Relaxed surfaces of Hf4N5 (I4/m)

Miller indices refer to the conventional cell with roughly a = 7.1 Å, c = 4.5 Å. A slab's termination, or an adsorbate's site, needn't be the most stable one. Unless it was free, the lattice is the bulk crystal's, which may come from another functional.

A (001) slab with H added as an adsorbate (1 H, 16 Hf and 20 N atoms), relaxed in RPBE with the first 18 atoms held:
37
Lattice="7.2308 0 0 0 7.2308 0 0 0 21.6932" pbc="T T F"
N 3.615 3.615 6.041
N 4.874 0.785 6.307
Hf 2.84 1.463 6.34
N 0.785 2.357 6.307
Hf 5.768 2.84 6.34
Hf 1.463 4.391 6.34
N 6.446 4.874 6.307
Hf 4.391 5.768 6.34
N 2.357 6.446 6.307
N 2.838 1.346 8.441
N 5.884 2.838 8.441
N 1.346 4.393 8.441
N 4.393 5.884 8.441
N 0 0 8.536
Hf 5.156 0.726 8.498
Hf 0.726 2.075 8.498
Hf 6.504 5.156 8.498
Hf 2.075 6.504 8.498
N 0.817 2.308 10.665
Hf 5.716 2.868 10.717
N 3.624 3.606 10.683
Hf 1.507 4.318 10.742
Hf 4.338 5.671 10.692
N 4.955 0.782 10.753
Hf 2.848 1.557 10.754
N 6.452 4.948 10.766
N 2.281 6.451 10.751
Hf 5.1 0.765 12.859
N 2.825 1.247 12.873
N 6.006 2.814 12.859
N 1.264 4.483 12.862
Hf 6.458 5.052 12.874
N 4.396 5.971 12.884
Hf 2.189 6.426 12.871
N 7.213 0.022 13.185
Hf 0.779 2.075 13.208
H 0.877 2.371 15.063

A (001) slab with H added as an adsorbate (1 H, 16 Hf and 20 N atoms), relaxed in RPBE with the first 18 atoms held:
37
Lattice="7.2308 0 0 0 7.2308 0 0 0 21.6932" pbc="T T F"
N 3.615 3.615 6.041
N 4.874 0.785 6.307
Hf 2.84 1.463 6.34
N 0.785 2.357 6.307
Hf 5.768 2.84 6.34
Hf 1.463 4.391 6.34
N 6.446 4.874 6.307
Hf 4.391 5.768 6.34
N 2.357 6.446 6.307
N 2.838 1.346 8.441
N 5.884 2.838 8.441
N 1.346 4.393 8.441
N 4.393 5.884 8.441
N 0 0 8.536
Hf 5.156 0.726 8.498
Hf 0.726 2.075 8.498
Hf 6.504 5.156 8.498
Hf 2.075 6.504 8.498
Hf 2.89 1.518 10.71
N 0.76 2.281 10.738
Hf 5.667 2.872 10.722
N 3.615 3.615 10.66
Hf 1.563 4.358 10.722
N 6.471 4.949 10.738
Hf 4.341 5.713 10.71
N 4.928 0.794 10.767
N 2.303 6.437 10.767
N 2.722 1.306 12.779
Hf 0.747 2.139 12.845
Hf 6.484 5.092 12.845
N 4.509 5.925 12.779
N 5.947 2.808 12.885
N 1.284 4.423 12.885
Hf 5.032 0.738 13.021
Hf 2.199 6.493 13.021
N 0 0 13.219
H 3.615 0 14.553

A (310) slab (16 Hf and 20 N atoms), relaxed in RPBE:
36
Lattice="4.4621 0 0 2.2311 11.4329 0 0 0 22.1302" pbc="T T F"
N 4.462 0.02 7.403
Hf 4.462 6.713 7.605
N 2.231 7.09 7.618
N 2.231 2.133 7.693
Hf 4.462 2.415 7.656
N 4.462 4.6 7.74
N 4.462 9.215 7.679
Hf 2.231 0.011 7.821
Hf 2.231 9.214 7.811
N 4.462 2.425 9.739
N 4.462 6.873 9.688
Hf 4.462 4.633 9.806
N 2.231 0.007 9.933
Hf 2.231 2.312 9.864
N 2.231 9.062 9.92
Hf 2.231 6.795 10.014
Hf 4.462 9.178 9.994
N 2.231 4.588 10.102
N 2.231 2.272 12.028
Hf 2.231 0.065 12.116
Hf 2.231 9.115 12.136
N 2.231 6.852 12.197
N 4.462 9.231 12.21
Hf 4.462 2.227 12.324
Hf 2.231 4.548 12.266
N 4.462 4.435 12.391
N 2.231 11.419 12.443
Hf 2.231 6.849 14.309
Hf 4.462 9.079 14.32
N 4.462 2.26 14.39
N 2.231 4.727 14.437
Hf 4.462 0.147 14.525
Hf 4.462 4.445 14.474
N 2.231 9.078 14.451
N 4.462 11.203 14.512
N 4.462 6.84 14.727

A (310) slab with H added as an adsorbate (1 H, 32 Hf and 40 N atoms), relaxed in RPBE with the first 36 atoms held:
73
Lattice="8.9243 0 0 2.2311 11.4329 0 0 0 22.1302" pbc="T T F"
N 4.462 0.02 6.153
N 8.924 0.02 6.153
N 2.231 2.133 6.443
N 6.693 2.133 6.443
Hf 4.462 2.415 6.406
Hf 8.924 2.415 6.406
Hf 4.462 6.713 6.355
Hf 8.924 6.713 6.355
N 2.231 7.09 6.368
N 6.693 7.09 6.368
N 4.462 9.215 6.429
N 8.924 9.215 6.429
N 4.462 4.6 6.49
N 8.924 4.6 6.49
Hf 2.231 0.011 6.571
Hf 6.693 0.011 6.571
Hf 2.231 9.214 6.561
Hf 6.693 9.214 6.561
N 4.462 6.873 8.438
N 8.924 6.873 8.438
N 4.462 2.425 8.489
N 8.924 2.425 8.489
Hf 2.231 2.312 8.614
Hf 6.693 2.312 8.614
Hf 4.462 4.633 8.556
Hf 8.924 4.633 8.556
N 2.231 0.007 8.683
N 6.693 0.007 8.683
N 2.231 9.062 8.67
N 6.693 9.062 8.67
Hf 4.462 9.178 8.744
Hf 8.924 9.178 8.744
Hf 2.231 6.795 8.764
Hf 6.693 6.795 8.764
N 2.231 4.588 8.852
N 6.693 4.588 8.852
N 2.219 2.276 10.808
N 6.712 2.274 10.821
Hf 2.224 0.069 10.853
Hf 6.697 0.064 10.851
N 2.252 6.853 10.948
N 6.668 6.855 10.944
Hf 2.232 9.106 10.881
Hf 6.688 9.12 10.882
Hf 4.46 2.221 11.021
Hf 8.93 2.235 10.998
Hf 2.229 4.542 11.012
Hf 6.692 4.53 11.01
N 4.462 9.232 10.954
N 8.921 9.215 10.954
N 4.461 4.421 11.13
N 8.92 4.449 11.122
N 6.694 11.422 11.178
N 11.15 11.417 11.166
Hf 2.288 6.86 13.046
Hf 6.624 6.855 13.038
N 4.453 2.255 13.133
Hf 4.474 9.108 13.066
Hf 8.905 9.053 13.056
Hf 8.891 0.014 13.242
N 9.07 2.256 13.232
Hf 4.457 4.392 13.209
Hf 8.909 4.62 13.205
N 2.235 4.739 13.201
N 6.7 4.732 13.199
N 2.227 9.112 13.208
N 6.695 9.084 13.197
Hf 4.465 0.149 13.254
N 4.458 11.224 13.263
N 8.935 11.204 13.256
H 1.164 2.265 13.438
N 8.926 6.826 13.457
N 4.46 6.879 13.467

A (310) slab with H added as an adsorbate (1 H, 32 Hf and 40 N atoms), relaxed in RPBE with the first 36 atoms held:
73
Lattice="8.9243 0 0 2.2311 11.4329 0 0 0 22.1302" pbc="T T F"
N 4.462 0.02 6.153
N 8.924 0.02 6.153
N 2.231 2.133 6.443
N 6.693 2.133 6.443
Hf 4.462 2.415 6.406
Hf 8.924 2.415 6.406
Hf 4.462 6.713 6.355
Hf 8.924 6.713 6.355
N 2.231 7.09 6.368
N 6.693 7.09 6.368
N 4.462 9.215 6.429
N 8.924 9.215 6.429
N 4.462 4.6 6.49
N 8.924 4.6 6.49
Hf 2.231 0.011 6.571
Hf 6.693 0.011 6.571
Hf 2.231 9.214 6.561
Hf 6.693 9.214 6.561
N 4.462 6.873 8.438
N 8.924 6.873 8.438
N 4.462 2.425 8.489
N 8.924 2.425 8.489
Hf 2.231 2.312 8.614
Hf 6.693 2.312 8.614
Hf 4.462 4.633 8.556
Hf 8.924 4.633 8.556
N 2.231 0.007 8.683
N 6.693 0.007 8.683
N 2.231 9.062 8.67
N 6.693 9.062 8.67
Hf 4.462 9.178 8.744
Hf 8.924 9.178 8.744
Hf 2.231 6.795 8.764
Hf 6.693 6.795 8.764
N 2.231 4.588 8.852
N 6.693 4.588 8.852
N 2.227 2.268 10.771
N 6.697 2.269 10.774
Hf 2.189 0.067 10.93
Hf 6.735 0.065 10.924
N 2.234 6.832 10.929
N 6.69 6.855 10.942
Hf 6.693 9.144 10.884
Hf 2.23 9.197 10.892
Hf 2.22 4.558 11.018
Hf 6.703 4.561 11.018
N 4.465 9.235 10.953
N 8.921 9.23 10.954
Hf 4.465 2.216 11.061
Hf 8.922 2.202 11.118
N 4.463 4.42 11.13
N 8.922 4.433 11.138
N 2.231 11.42 11.148
N 4.463 -0.001 11.191
Hf 2.243 6.859 13.041
N 4.464 2.269 13.122
Hf 6.68 6.864 13.057
N 2.23 9.045 13.142
Hf 4.45 9.095 13.074
Hf 8.935 9.083 13.073
N 8.919 2.302 13.167
Hf 4.462 4.435 13.215
Hf 8.922 4.479 13.232
N 2.236 4.73 13.164
N 6.688 4.738 13.168
N 6.693 9.086 13.185
N 4.478 11.213 13.197
N 8.913 11.207 13.203
Hf 4.464 0.152 13.269
Hf 8.915 0.234 13.513
N 4.463 6.85 13.46
N 8.922 6.837 13.467
H 2.244 11.312 15.397
